Relaxed structures: Pm-3n V3Si(110) on Cmc21 BaMgF4(010)

3 cells of V3Si(110) on 4 of BaMgF4(010), with [1-11] along [100]; the film is strained by +1.5% and +0.7% in the plane and −0.9% along its normal. The learned potential PET-MAD placed the film on the substrate, for up to three pairs of terminations. DFT then relaxed up to 6 Å on each side of the interface, with the rest of the substrate held and the rest of the film rigid, and the same atoms of each slab alone.

The interface (24 Ba, 96 F, 24 Mg, 24 Si and 72 V atoms), relaxed in r2SCAN+rVV10:
240
Lattice="8.217 0 0 0 11.5293 0 0 0 48" pbc="T T F"
F 2.054 4.315 7.252
F 6.163 4.315 7.252
F 2.054 10.079 7.252
F 6.163 10.079 7.252
F 2.054 1.431 7.628
F 6.163 1.431 7.628
F 2.054 7.196 7.628
F 6.163 7.196 7.628
Ba 4.106 2.891 8.116
Ba 8.214 2.891 8.116
Ba 4.106 8.656 8.116
Ba 8.214 8.656 8.116
Mg 2.055 5.606 8.693
Mg 6.163 5.606 8.693
Mg 2.055 11.371 8.693
Mg 6.163 11.371 8.693
F 0 5.572 8.864
F 4.108 5.572 8.864
F 0 11.337 8.864
F 4.108 11.337 8.864
F 2.054 3.886 9.774
F 6.162 3.886 9.774
F 2.054 9.651 9.774
F 6.162 9.651 9.774
F 2.054 0.961 10.326
F 6.163 0.961 10.326
F 2.054 6.726 10.326
F 6.163 6.726 10.326
F 0.001 2.664 11.155
F 4.109 2.664 11.155
F 0.001 8.429 11.155
F 4.109 8.429 11.155
Mg 2.055 2.69 11.297
Mg 6.164 2.69 11.297
Mg 2.055 8.455 11.297
Mg 6.164 8.455 11.297
Ba 0 5.752 12.125
Ba 4.109 5.752 12.125
Ba 0 11.516 12.125
Ba 4.109 11.516 12.125
F 2.054 4.199 12.484
F 6.163 4.199 12.484
F 2.054 9.963 12.484
F 6.163 9.963 12.484
F 2.054 1.515 12.852
F 6.163 1.515 12.852
F 2.054 7.279 12.852
F 6.163 7.279 12.852
F 0 4.397 14.374
F 4.109 4.397 14.374
F 0 10.162 14.374
F 4.109 10.162 14.374
F 0 1.317 14.742
F 4.109 1.317 14.742
F 0 7.081 14.742
F 4.109 7.081 14.742
Ba 2.054 2.869 15.101
Ba 6.163 2.869 15.101
Ba 2.054 8.634 15.101
Ba 6.163 8.634 15.101
Mg 0 5.569 15.927
Mg 4.109 5.569 15.927
Mg 0 11.334 15.927
Mg 4.109 11.334 15.927
F 2.054 5.54 16.051
F 6.163 5.54 16.051
F 2.054 11.304 16.051
F 6.163 11.304 16.051
F 0 3.819 16.856
F 4.109 3.819 16.856
F 0 9.584 16.856
F 4.109 9.584 16.856
F 0 0.937 17.492
F 4.109 0.937 17.492
F 0 6.702 17.492
F 4.109 6.702 17.492
F 2.054 2.657 18.297
F 6.163 2.657 18.297
F 2.054 8.422 18.297
F 6.163 8.422 18.297
Mg 0 2.687 18.421
Mg 4.109 2.687 18.421
Mg 0 8.452 18.421
Mg 4.109 8.452 18.421
Ba 2.054 5.752 19.247
Ba 6.163 5.752 19.247
Ba 2.054 11.516 19.247
Ba 6.163 11.516 19.247
F 0 4.199 19.606
F 4.109 4.199 19.606
F 0 9.963 19.606
F 4.109 9.963 19.606
F 0 1.515 19.974
F 4.109 1.515 19.974
F 0 7.279 19.974
F 4.109 7.279 19.974
F 2.054 4.397 21.496
F 6.163 4.397 21.496
F 2.054 10.162 21.496
F 6.163 10.162 21.496
F 2.054 1.317 21.864
F 6.163 1.317 21.864
F 2.054 7.081 21.864
F 6.163 7.081 21.864
Ba -0.001 2.861 22.232
Ba 4.109 2.865 22.233
Ba 0.006 8.627 22.233
Ba 4.106 8.631 22.229
Mg 2.021 5.581 23.04
Mg 2.062 11.309 23.038
Mg 6.172 11.341 23.045
F 8.21 5.532 23.104
Mg 6.179 5.574 23.058
F 0.002 11.292 23.145
F 4.103 5.556 23.166
F 4.118 11.304 23.155
F 2.057 9.504 23.921
F 2.07 3.888 24.079
F 6.171 3.857 24.062
F 6.165 9.647 24.074
F 2.022 0.982 24.531
F 6.215 0.989 24.601
F 2.002 6.723 24.607
F 6.157 6.689 24.66
F 4.115 2.6 25.352
F 4.16 8.435 25.442
F 8.204 8.357 25.425
F 0.007 2.719 25.499
Mg 2.121 2.608 25.558
Mg 6.125 2.684 25.637
Mg 6.218 8.435 25.6
Mg 2 8.461 25.614
Ba 3.963 5.736 26.116
Ba 0.049 0.072 26.248
Ba 4.25 11.343 26.278
Ba 8.21 5.555 26.459
F 2.069 10.141 26.451
F 2.107 4.011 26.849
F 5.885 4.226 26.808
F 6.392 9.962 26.835
F 2.193 1.3 27.054
F 2.092 7.262 27.146
F 6.15 1.497 27.182
F 6.197 7.313 27.212
V 2.325 0.406 28.942
V 1.923 3.549 28.872
V 5.357 4.144 28.87
V 6.749 10.391 28.892
V 4.905 7.172 28.962
V 7.47 7.741 28.971
V 6.057 1.634 29.46
V 2.014 7.343 29.46
V 7.553 3.493 29.838
V 0.64 5.53 29.848
V 3.285 9.339 29.803
V 4.665 11.29 29.908
V 0.708 1.164 30.307
V 3.353 2.192 30.341
V 3.45 4.958 30.256
V 0.592 9.902 30.259
V 6.065 5.987 30.407
V 6.141 8.798 30.479
Si 5.435 3.543 31.288
Si 1.397 3.561 31.326
Si 4.019 7.374 31.293
Si 8.197 7.471 31.329
Si 2.615 11.3 31.341
Si 6.829 11.27 31.275
V 7.512 2.121 32.038
V 2.001 8.857 32.015
V 4.756 1.195 32.061
V 7.506 5.019 32.081
V 2.022 5.991 32.064
V 4.687 9.806 32.098
V 2.013 1.671 32.92
V 3.407 3.581 32.892
V 4.738 5.497 32.914
V 6.104 7.405 32.94
V 7.495 9.329 32.924
V 0.614 11.258 32.878
V 6.123 0.202 33.715
V 6.12 3.083 33.72
V 0.647 4.044 33.71
V 0.633 6.919 33.716
V 3.385 7.904 33.712
V 3.384 10.784 33.719
Si 4.065 1.648 34.527
Si 8.175 1.649 34.527
Si 2.697 5.492 34.527
Si 6.804 5.492 34.527
Si 1.326 9.335 34.527
Si 5.436 9.335 34.527
V 2.011 0.21 35.335
V 2.013 3.089 35.339
V 4.75 4.053 35.335
V 4.752 6.932 35.339
V 7.489 7.896 35.335
V 7.491 10.775 35.339
V 6.119 1.651 36.146
V 0.641 5.494 36.146
V 3.38 9.337 36.146
V 7.487 3.572 36.153
V 2.009 7.415 36.153
V 4.748 11.258 36.153
V 0.645 1.164 36.991
V 3.373 2.138 36.991
V 3.384 5.007 36.991
V 6.112 5.981 36.991
V 6.123 8.85 36.991
V 0.634 9.824 36.991
Si 1.336 3.563 37.793
Si 5.419 3.582 37.79
Si 4.075 7.406 37.793
Si 8.158 7.425 37.79
Si 6.814 11.249 37.793
Si 2.68 11.268 37.79
V 4.827 1.115 38.548
V 7.408 2.187 38.548
V 7.566 4.958 38.548
V 1.93 6.03 38.548
V 2.088 8.801 38.548
V 4.669 9.874 38.548
V 2.007 1.651 39.402
V 3.38 3.575 39.393
V 4.746 5.495 39.402
V 6.119 7.418 39.393
V 7.485 9.338 39.402
V 0.641 11.261 39.393
V 6.179 0.167 40.293
V 6.056 3.142 40.291
V 0.702 4.01 40.293
V 0.578 6.985 40.291
V 3.441 7.853 40.293
V 3.317 10.828 40.291
Si 4.132 1.612 40.832
Si 8.107 1.694 40.831
Si 2.629 5.537 40.831
Si 6.871 5.455 40.832
Si 1.393 9.299 40.832
Si 5.368 9.381 40.831

The strained slab of Pm-3n V3Si(110) alone (24 Si and 72 V atoms), relaxed in r2SCAN+rVV10:
96
Lattice="8.217 0 0 0 11.5293 0 0 0 25.6" pbc="T T F"
V 2.183 0.071 6.845
V 1.866 3.177 6.846
V 4.922 3.914 6.845
V 4.605 7.02 6.846
V 7.661 7.758 6.845
V 7.344 10.863 6.846
V 6.129 1.62 7.677
V 7.5 3.54 7.672
V 0.651 5.463 7.677
V 2.022 7.383 7.672
V 3.39 9.306 7.677
V 4.761 11.227 7.672
V 0.717 1.097 8.205
V 3.33 2.145 8.205
V 3.456 4.941 8.204
V 6.069 5.988 8.205
V 6.195 8.784 8.205
V 0.591 9.831 8.205
Si 1.357 3.526 9.232
Si 5.428 3.558 9.232
Si 4.096 7.37 9.232
Si 8.167 7.401 9.232
Si 2.689 11.244 9.232
Si 6.835 11.213 9.232
V 4.777 1.131 9.969
V 7.487 2.11 9.97
V 7.516 4.974 9.969
V 2.009 5.953 9.97
V 2.038 8.818 9.969
V 4.748 9.796 9.97
V 2.023 1.621 10.825
V 3.393 3.542 10.812
V 4.762 5.464 10.825
V 6.132 7.385 10.812
V 7.501 9.307 10.825
V 0.654 11.228 10.812
V 6.134 0.184 11.639
V 6.13 3.056 11.638
V 0.656 4.027 11.639
V 0.652 6.899 11.638
V 3.395 7.87 11.639
V 3.391 10.742 11.638
Si 4.077 1.62 12.436
Si 8.187 1.621 12.436
Si 2.708 5.464 12.436
Si 6.816 5.463 12.436
Si 1.338 9.306 12.436
Si 5.447 9.307 12.436
V 2.023 0.181 13.244
V 2.025 3.06 13.247
V 4.762 4.024 13.244
V 4.764 6.903 13.247
V 7.501 7.867 13.244
V 7.503 10.746 13.247
V 6.131 1.622 14.055
V 7.499 3.543 14.062
V 0.653 5.465 14.055
V 2.021 7.386 14.062
V 3.392 9.308 14.055
V 4.76 11.229 14.062
V 0.657 1.135 14.9
V 3.385 2.109 14.899
V 3.396 4.978 14.9
V 6.124 5.952 14.899
V 6.135 8.821 14.9
V 0.646 9.795 14.899
Si 1.348 3.534 15.701
Si 5.431 3.553 15.699
Si 4.087 7.377 15.701
Si 8.17 7.396 15.699
Si 2.692 11.239 15.699
Si 6.826 11.22 15.701
V 4.838 1.086 16.457
V 7.42 2.159 16.456
V 7.577 4.929 16.457
V 1.942 6.002 16.456
V 2.099 8.772 16.457
V 4.681 9.845 16.456
V 2.019 1.623 17.311
V 3.392 3.546 17.302
V 4.758 5.466 17.311
V 6.131 7.389 17.302
V 7.497 9.309 17.311
V 0.653 11.232 17.302
V 6.191 0.139 18.201
V 6.068 3.113 18.2
V 0.713 3.982 18.201
V 0.59 6.956 18.2
V 3.452 7.825 18.201
V 3.329 10.799 18.2
Si 4.144 1.584 18.74
Si 8.119 1.666 18.74
Si 6.883 5.427 18.74
Si 2.641 5.509 18.74
Si 1.405 9.27 18.74
Si 5.38 9.352 18.74

The interface (24 Ba, 96 F, 24 Mg, 24 Si and 72 V atoms), relaxed in r2SCAN+rVV10:
240
Lattice="8.217 0 0 0 11.5293 0 0 0 48" pbc="T T F"
F 2.054 4.315 6.94
F 6.163 4.315 6.94
F 2.054 10.079 6.94
F 6.163 10.079 6.94
F 2.054 1.431 7.316
F 6.163 1.431 7.316
F 2.054 7.196 7.316
F 6.163 7.196 7.316
Ba 4.106 2.891 7.804
Ba 8.214 2.891 7.804
Ba 4.106 8.656 7.804
Ba 8.214 8.656 7.804
Mg 2.055 5.606 8.381
Mg 6.163 5.606 8.381
Mg 2.055 11.371 8.381
Mg 6.163 11.371 8.381
F 0 5.572 8.552
F 4.108 5.572 8.552
F 0 11.337 8.552
F 4.108 11.337 8.552
F 2.054 3.886 9.462
F 6.162 3.886 9.462
F 2.054 9.651 9.462
F 6.162 9.651 9.462
F 2.054 0.961 10.013
F 6.163 0.961 10.013
F 2.054 6.726 10.013
F 6.163 6.726 10.013
F 0.001 2.664 10.842
F 4.109 2.664 10.842
F 0.001 8.429 10.842
F 4.109 8.429 10.842
Mg 2.055 2.69 10.985
Mg 6.164 2.69 10.985
Mg 2.055 8.455 10.985
Mg 6.164 8.455 10.985
Ba 0 5.752 11.813
Ba 4.109 5.752 11.813
Ba 0 11.516 11.813
Ba 4.109 11.516 11.813
F 2.054 4.199 12.171
F 6.163 4.199 12.171
F 2.054 9.963 12.171
F 6.163 9.963 12.171
F 2.054 1.515 12.539
F 6.163 1.515 12.539
F 2.054 7.279 12.539
F 6.163 7.279 12.539
F 0 4.397 14.061
F 4.109 4.397 14.061
F 0 10.162 14.061
F 4.109 10.162 14.061
F 0 1.317 14.43
F 4.109 1.317 14.43
F 0 7.081 14.43
F 4.109 7.081 14.43
Ba 2.054 2.869 14.788
Ba 6.163 2.869 14.788
Ba 2.054 8.634 14.788
Ba 6.163 8.634 14.788
Mg 0 5.569 15.614
Mg 4.109 5.569 15.614
Mg 0 11.334 15.614
Mg 4.109 11.334 15.614
F 2.054 5.54 15.738
F 6.163 5.54 15.738
F 2.054 11.304 15.738
F 6.163 11.304 15.738
F 0 3.819 16.544
F 4.109 3.819 16.544
F 0 9.584 16.544
F 4.109 9.584 16.544
F 0 0.937 17.179
F 4.109 0.937 17.179
F 0 6.702 17.179
F 4.109 6.702 17.179
F 2.054 2.657 17.985
F 6.163 2.657 17.985
F 2.054 8.422 17.985
F 6.163 8.422 17.985
Mg 0 2.687 18.109
Mg 4.109 2.687 18.109
Mg 0 8.452 18.109
Mg 4.109 8.452 18.109
Ba 2.054 5.752 18.935
Ba 6.163 5.752 18.935
Ba 2.054 11.516 18.935
Ba 6.163 11.516 18.935
F 0 4.199 19.294
F 4.109 4.199 19.294
F 0 9.963 19.294
F 4.109 9.963 19.294
F 0 1.515 19.662
F 4.109 1.515 19.662
F 0 7.279 19.662
F 4.109 7.279 19.662
F 2.054 4.397 21.184
F 6.163 4.397 21.184
F 2.054 10.162 21.184
F 6.163 10.162 21.184
F 2.054 1.317 21.552
F 6.163 1.317 21.552
F 2.054 7.081 21.552
F 6.163 7.081 21.552
Ba 4.106 2.856 21.907
Ba 8.216 2.897 21.861
Ba 0.001 8.617 21.925
Ba 4.105 8.655 21.867
F 4.11 5.481 22.748
Mg 2.11 5.574 22.749
Mg 6.101 5.601 22.749
F 0.013 11.23 22.819
Mg 2.02 11.336 22.765
Mg 6.206 11.328 22.756
F 0 5.646 22.852
F 4.104 11.382 22.904
F 1.932 3.772 23.62
F 6.322 3.898 23.714
F 2.188 9.547 23.671
F 6.009 9.535 23.668
F 6.319 0.988 24.291
F 1.964 0.93 24.408
F 2.189 6.695 24.354
F 5.987 6.669 24.42
F 4.143 2.553 24.81
F 8.178 8.23 24.819
Mg 6.078 2.736 25.218
F 0.024 2.744 25.345
Mg 2.208 2.719 25.261
Mg 1.914 8.426 25.273
Mg 6.247 8.435 25.324
F 4.102 8.453 25.439
Ba 8.189 5.526 25.617
Ba 4.098 11.224 25.757
F 2.249 4.38 26.141
F 1.778 10.082 26.211
F 6.39 10.11 26.195
Ba 0.029 0.29 26.349
F 6.017 4.189 26.494
Ba 4.085 5.964 26.604
F 5.889 1.488 26.704
F 1.569 7.306 26.872
F 2.547 1.724 26.988
F 6.509 7.264 27.035
Si 5.772 1.188 28.596
Si 3.409 8.901 28.614
Si 0.455 4.959 28.683
V 3.176 2.039 28.994
V 1.492 7.272 29.036
V 6.683 7.013 29.105
V 6.696 3.533 29.19
V 1.263 10.309 29.297
V 4.056 11.13 29.291
V 7.863 1.188 30.051
V 1.01 3.082 30.145
V 2.486 5.022 30.09
V 3.838 6.92 30.101
V 6.603 10.856 30.051
V 5.265 8.921 30.212
V 5.272 4.563 30.746
V 8.021 8.357 30.664
V 2.472 0.626 30.771
V 5.131 1.817 30.832
V 7.853 5.569 30.841
V 2.401 9.346 30.831
Si 1.75 6.934 31.63
Si 3.112 3.072 31.652
Si 7.209 3.14 31.677
Si 5.92 6.973 31.662
Si 0.392 10.79 31.696
Si 4.527 10.854 31.713
V 6.554 0.737 32.429
V 1.092 4.546 32.42
V 3.851 5.491 32.389
V 3.829 8.379 32.441
V 6.581 9.377 32.444
V 1.043 1.682 32.455
V 3.794 1.201 33.285
V 5.174 3.121 33.252
V 6.551 5.068 33.269
V 7.951 6.972 33.259
V 1.07 8.866 33.289
V 2.442 10.806 33.305
V 7.92 2.635 34.101
V 2.436 3.608 34.102
V 2.442 6.478 34.101
V 5.175 7.451 34.102
V 5.181 10.321 34.101
V 7.914 11.294 34.102
Si 1.754 1.201 34.91
Si 5.861 1.2 34.911
Si 0.383 5.043 34.911
Si 4.493 5.044 34.91
Si 3.122 8.886 34.911
Si 7.232 8.887 34.91
V 3.809 2.641 35.722
V 6.546 3.605 35.718
V 6.548 6.484 35.722
V 1.068 7.448 35.718
V 1.07 10.327 35.722
V 3.807 11.291 35.718
V 7.917 1.205 36.522
V 1.066 3.122 36.529
V 2.439 5.048 36.522
V 3.805 6.965 36.529
V 5.178 8.891 36.522
V 6.544 10.809 36.529
V 2.446 0.712 37.368
V 5.202 1.666 37.4
V 5.185 4.555 37.368
V 7.941 5.509 37.4
V 7.924 8.398 37.368
V 2.463 9.352 37.4
Si 3.116 3.128 38.134
Si 7.228 3.123 38.144
Si 1.75 6.966 38.144
Si 5.855 6.971 38.134
Si 0.377 10.814 38.134
Si 4.489 10.809 38.144
V 0.984 1.743 38.963
V 3.723 5.586 38.963
V 6.462 9.429 38.963
V 6.608 0.682 39.103
V 1.131 4.525 39.103
V 3.869 8.368 39.103
V 3.764 1.208 39.708
V 5.16 3.15 39.711
V 6.503 5.051 39.708
V 7.899 6.993 39.711
V 1.025 8.894 39.708
V 2.421 10.836 39.711
V 7.896 2.68 40.562
V 2.596 3.498 40.592
V 2.418 6.524 40.562
V 5.335 7.341 40.592
V 5.157 10.367 40.562
V 8.074 11.185 40.592
Si 1.716 1.23 41.266
Si 4.455 5.073 41.266
Si 7.194 8.916 41.266

The strained slab of Pm-3n V3Si(110) alone (24 Si and 72 V atoms), relaxed in r2SCAN+rVV10:
96
Lattice="8.217 0 0 0 11.5293 0 0 0 25.92" pbc="T T F"
Si 6.197 1.042 6.559
Si 0.72 4.884 6.557
Si 3.457 8.728 6.558
V 7.088 3.303 7.242
V 1.61 7.145 7.241
V 4.347 10.989 7.242
V 4.125 2.495 7.317
V 6.864 6.333 7.316
V 1.373 10.161 7.316
V 0.001 1.092 8.139
V 1.355 2.98 8.144
V 2.74 4.935 8.139
V 4.095 6.824 8.144
V 5.481 8.779 8.137
V 6.833 10.666 8.143
V 2.8 0.558 8.782
V 5.538 4.4 8.78
V 0.062 8.244 8.779
V 5.41 1.605 8.857
V 8.15 5.448 8.856
V 2.674 9.293 8.857
Si 3.421 3.002 9.725
Si 7.51 3.009 9.722
Si 6.16 6.845 9.724
Si 2.033 6.853 9.722
Si 0.682 10.688 9.725
Si 4.772 10.695 9.723
V 6.84 0.591 10.489
V 1.363 1.569 10.467
V 1.362 4.435 10.488
V 4.101 5.412 10.468
V 4.102 8.277 10.489
V 6.84 9.256 10.469
V 4.077 1.083 11.332
V 5.463 3.018 11.326
V 6.816 4.926 11.332
V 8.202 6.861 11.326
V 1.338 8.768 11.332
V 2.723 10.704 11.326
V 8.194 2.526 12.15
V 2.711 3.499 12.151
V 2.716 6.369 12.15
V 5.449 7.342 12.151
V 5.455 10.212 12.15
V 8.188 11.185 12.151
Si 2.029 1.092 12.959
Si 6.136 1.091 12.96
Si 0.658 4.934 12.96
Si 4.768 4.935 12.959
Si 3.397 8.777 12.96
Si 7.507 8.778 12.959
V 4.084 2.531 13.771
V 6.821 3.495 13.767
V 6.823 6.374 13.771
V 1.343 7.338 13.767
V 1.345 10.217 13.771
V 4.082 11.181 13.767
V 8.191 1.096 14.57
V 1.341 3.013 14.578
V 2.713 4.939 14.57
V 4.08 6.856 14.578
V 5.452 8.782 14.57
V 6.819 10.699 14.578
V 2.721 0.603 15.417
V 5.476 1.557 15.449
V 5.46 4.446 15.417
V 8.215 5.4 15.449
V 8.199 8.289 15.417
V 2.737 9.243 15.449
Si 3.391 3.019 16.183
Si 7.503 3.014 16.192
Si 2.025 6.857 16.192
Si 6.13 6.862 16.183
Si 0.652 10.705 16.183
Si 4.764 10.7 16.192
V 1.258 1.633 17.012
V 3.997 5.476 17.012
V 6.736 9.319 17.012
V 6.883 0.572 17.152
V 1.405 4.415 17.152
V 4.144 8.258 17.152
V 4.038 1.099 17.757
V 5.434 3.041 17.759
V 6.777 4.942 17.757
V 8.173 6.884 17.759
V 1.299 8.785 17.757
V 2.695 10.727 17.759
V 8.17 2.571 18.611
V 2.87 3.389 18.641
V 2.692 6.414 18.611
V 5.609 7.232 18.641
V 5.431 10.257 18.611
V 0.131 11.075 18.641
Si 1.991 1.12 19.315
Si 4.73 4.963 19.315
Si 7.469 8.806 19.315

The interface (24 Ba, 96 F, 24 Mg, 24 Si and 72 V atoms), relaxed in r2SCAN+rVV10:
240
Lattice="8.217 0 0 0 11.5293 0 0 0 48" pbc="T T F"
F 2.054 4.315 7.09
F 6.163 4.315 7.09
F 2.054 10.079 7.09
F 6.163 10.079 7.09
F 2.054 1.431 7.466
F 6.163 1.431 7.466
F 2.054 7.196 7.466
F 6.163 7.196 7.466
Ba 4.106 2.891 7.954
Ba 8.214 2.891 7.954
Ba 4.106 8.656 7.954
Ba 8.214 8.656 7.954
Mg 2.055 5.606 8.531
Mg 6.163 5.606 8.531
Mg 2.055 11.371 8.531
Mg 6.163 11.371 8.531
F 0 5.572 8.702
F 4.108 5.572 8.702
F 0 11.337 8.702
F 4.108 11.337 8.702
F 2.054 3.886 9.612
F 6.162 3.886 9.612
F 2.054 9.651 9.612
F 6.162 9.651 9.612
F 2.054 0.961 10.164
F 6.163 0.961 10.164
F 2.054 6.726 10.164
F 6.163 6.726 10.164
F 0.001 2.664 10.993
F 4.109 2.664 10.993
F 0.001 8.429 10.993
F 4.109 8.429 10.993
Mg 2.055 2.69 11.135
Mg 6.164 2.69 11.135
Mg 2.055 8.455 11.135
Mg 6.164 8.455 11.135
Ba 0 5.752 11.963
Ba 4.109 5.752 11.963
Ba 0 11.516 11.963
Ba 4.109 11.516 11.963
F 2.054 4.199 12.322
F 6.163 4.199 12.322
F 2.054 9.963 12.322
F 6.163 9.963 12.322
F 2.054 1.515 12.69
F 6.163 1.515 12.69
F 2.054 7.279 12.69
F 6.163 7.279 12.69
F 0 4.397 14.212
F 4.109 4.397 14.212
F 0 10.162 14.212
F 4.109 10.162 14.212
F 0 1.317 14.58
F 4.109 1.317 14.58
F 0 7.081 14.58
F 4.109 7.081 14.58
Ba 2.054 2.869 14.939
Ba 6.163 2.869 14.939
Ba 2.054 8.634 14.939
Ba 6.163 8.634 14.939
Mg 0 5.569 15.765
Mg 4.109 5.569 15.765
Mg 0 11.334 15.765
Mg 4.109 11.334 15.765
F 2.054 5.54 15.889
F 6.163 5.54 15.889
F 2.054 11.304 15.889
F 6.163 11.304 15.889
F 0 3.819 16.695
F 4.109 3.819 16.695
F 0 9.584 16.695
F 4.109 9.584 16.695
F 0 0.937 17.33
F 4.109 0.937 17.33
F 0 6.702 17.33
F 4.109 6.702 17.33
F 2.054 2.657 18.135
F 6.163 2.657 18.135
F 2.054 8.422 18.135
F 6.163 8.422 18.135
Mg 0 2.687 18.259
Mg 4.109 2.687 18.259
Mg 0 8.452 18.259
Mg 4.109 8.452 18.259
Ba 2.054 5.752 19.086
Ba 6.163 5.752 19.086
Ba 2.054 11.516 19.086
Ba 6.163 11.516 19.086
F 0 4.199 19.444
F 4.109 4.199 19.444
F 0 9.963 19.444
F 4.109 9.963 19.444
F 0 1.515 19.812
F 4.109 1.515 19.812
F 0 7.279 19.812
F 4.109 7.279 19.812
F 2.054 4.397 21.334
F 6.163 4.397 21.334
F 2.054 10.162 21.334
F 6.163 10.162 21.334
F 2.054 1.317 21.703
F 6.163 1.317 21.703
F 2.054 7.081 21.703
F 6.163 7.081 21.703
Ba 4.109 8.643 22.044
Ba 0.001 2.874 22.06
Ba 4.109 2.867 22.081
Ba 0 8.632 22.052
Mg 2.061 5.57 22.904
Mg 6.155 5.574 22.911
Mg 2.026 11.331 22.897
Mg 6.186 11.335 22.901
F 4.11 5.534 23.034
F 8.213 11.278 22.999
F 8.214 5.581 23.06
F 4.108 11.332 23.064
F 2.011 3.8 23.813
F 6.205 3.793 23.8
F 2.078 9.518 23.756
F 6.14 9.54 23.784
F 1.976 0.987 24.438
F 6.224 0.982 24.47
F 2.088 6.701 24.503
F 6.128 6.706 24.525
F 4.109 2.657 25.178
F 8.215 8.325 25.267
F 4.115 8.434 25.347
F 8.211 2.736 25.406
Mg 2.033 8.488 25.408
Mg 6.186 8.497 25.431
Mg 2.083 2.708 25.462
Mg 6.126 2.734 25.457
Ba 4.103 11.513 25.981
Ba 0.015 5.689 26.092
Ba 4.095 5.802 26.218
Ba 8.193 0.169 26.295
F 2.001 10.124 26.333
F 2.092 4.333 26.441
F 6.114 4.379 26.405
F 6.216 10.118 26.397
F 2.199 1.485 26.98
F 6.038 1.606 27.05
F 2.08 7.324 27.03
F 6.181 7.353 27.097
Si 6.388 7.17 29.056
Si 2.045 7.283 29.094
Si 3.736 3.337 29.154
Si 7.659 3.47 29.178
Si 4.793 11.077 29.22
Si 0.907 10.919 29.285
V 5.758 1.836 29.545
V 2.765 1.071 29.651
V 5.611 4.879 29.743
V 0.197 5.773 29.804
V 0.03 8.651 29.803
V 2.938 9.515 29.781
V 2.863 5.317 30.52
V 4.241 7.208 30.474
V 0.143 1.451 30.569
V 1.552 3.39 30.556
V 5.649 9.101 30.565
V 6.968 11.042 30.575
V 4.331 2.811 31.443
V 4.176 0.084 31.473
V 6.903 3.876 31.462
V 7.051 6.679 31.46
V 1.462 7.765 31.48
V 1.618 10.553 31.525
Si 6.32 1.431 32.195
Si 2.186 1.482 32.211
Si 0.842 5.282 32.248
Si 4.906 5.296 32.223
Si 3.609 9.117 32.247
Si 7.67 9.149 32.26
V 0.134 0.035 33.02
V 0.15 2.876 33.011
V 2.87 3.866 32.998
V 2.891 6.713 33.012
V 5.624 7.695 33.014
V 5.641 10.569 33.011
V 4.26 1.451 33.84
V 5.622 3.355 33.859
V 6.985 5.281 33.86
V 0.149 7.209 33.874
V 1.524 9.136 33.87
V 2.889 11.073 33.875
V 6.998 0.96 34.694
V 1.514 1.933 34.695
V 1.52 4.803 34.694
V 4.253 5.776 34.695
V 4.259 8.646 34.694
V 6.992 9.619 34.695
Si 3.571 3.369 35.503
Si 7.679 3.368 35.504
Si 2.201 7.211 35.504
Si 6.311 7.212 35.503
Si 0.833 11.055 35.503
Si 4.94 11.054 35.504
V 2.894 0.961 36.279
V 5.62 1.935 36.276
V 5.633 4.804 36.279
V 0.142 5.778 36.276
V 0.155 8.648 36.279
V 2.881 9.621 36.276
V 0.146 1.449 37.106
V 1.517 3.371 37.097
V 2.885 5.292 37.106
V 4.256 7.214 37.097
V 5.624 9.135 37.106
V 6.995 11.057 37.097
V 4.266 0 37.973
V 4.244 2.896 37.973
V 7.005 3.843 37.973
V 6.983 6.739 37.973
V 1.527 7.686 37.973
V 1.505 10.582 37.973
Si 6.312 1.442 38.687
Si 2.195 1.454 38.689
Si 0.834 5.285 38.687
Si 4.934 5.297 38.689
Si 3.573 9.128 38.687
Si 7.673 9.14 38.689
V 0.07 0.062 39.665
V 0.224 2.836 39.67
V 2.809 3.905 39.665
V 2.963 6.679 39.67
V 5.548 7.748 39.665
V 5.702 10.522 39.67
V 4.252 1.442 40.242
V 5.625 3.372 40.24
V 6.991 5.285 40.242
V 0.147 7.215 40.24
V 1.513 9.128 40.242
V 2.886 11.058 40.24
V 6.881 1.043 41.071
V 1.634 1.855 41.076
V 1.403 4.886 41.071
V 4.373 5.698 41.076
V 4.142 8.729 41.071
V 7.112 9.541 41.076
